Relaxed structures from a DFT study of gaseous HfBr3; name: hafnium tribromide

They can include metastable forms and fragments. An ion may have rearranged or come apart. Learned potentials proposed many of the starting structures.

The neutral form of HfBr3 (3 Br and 1 Hf atoms, doublet), relaxed in ωB97X-D3(BJ):
4
pbc="F F F"
Hf 0 0 0
Br 1.183 -1.446 -1.61
Br 0.039 2.45 -0.283
Br -1.222 -1.004 1.893

The cation of HfBr3 (3 Br and 1 Hf atoms, charge +1, singlet), relaxed in ωB97X-D3(BJ):
4
pbc="F F F"
Hf 0.44 0.023 0.302
Br 0.948 -1.348 -1.593
Br -0.093 2.264 -0.353
Br -1.294 -0.939 1.644

The anion of HfBr3 (3 Br and 1 Hf atoms, charge -1, singlet), relaxed in ωB97X-D3(BJ):
4
pbc="F F F"
Hf -0.002 0.008 0
Br 1.227 -1.469 -1.639
Br 0.054 2.519 -0.263
Br -1.279 -1.057 1.902
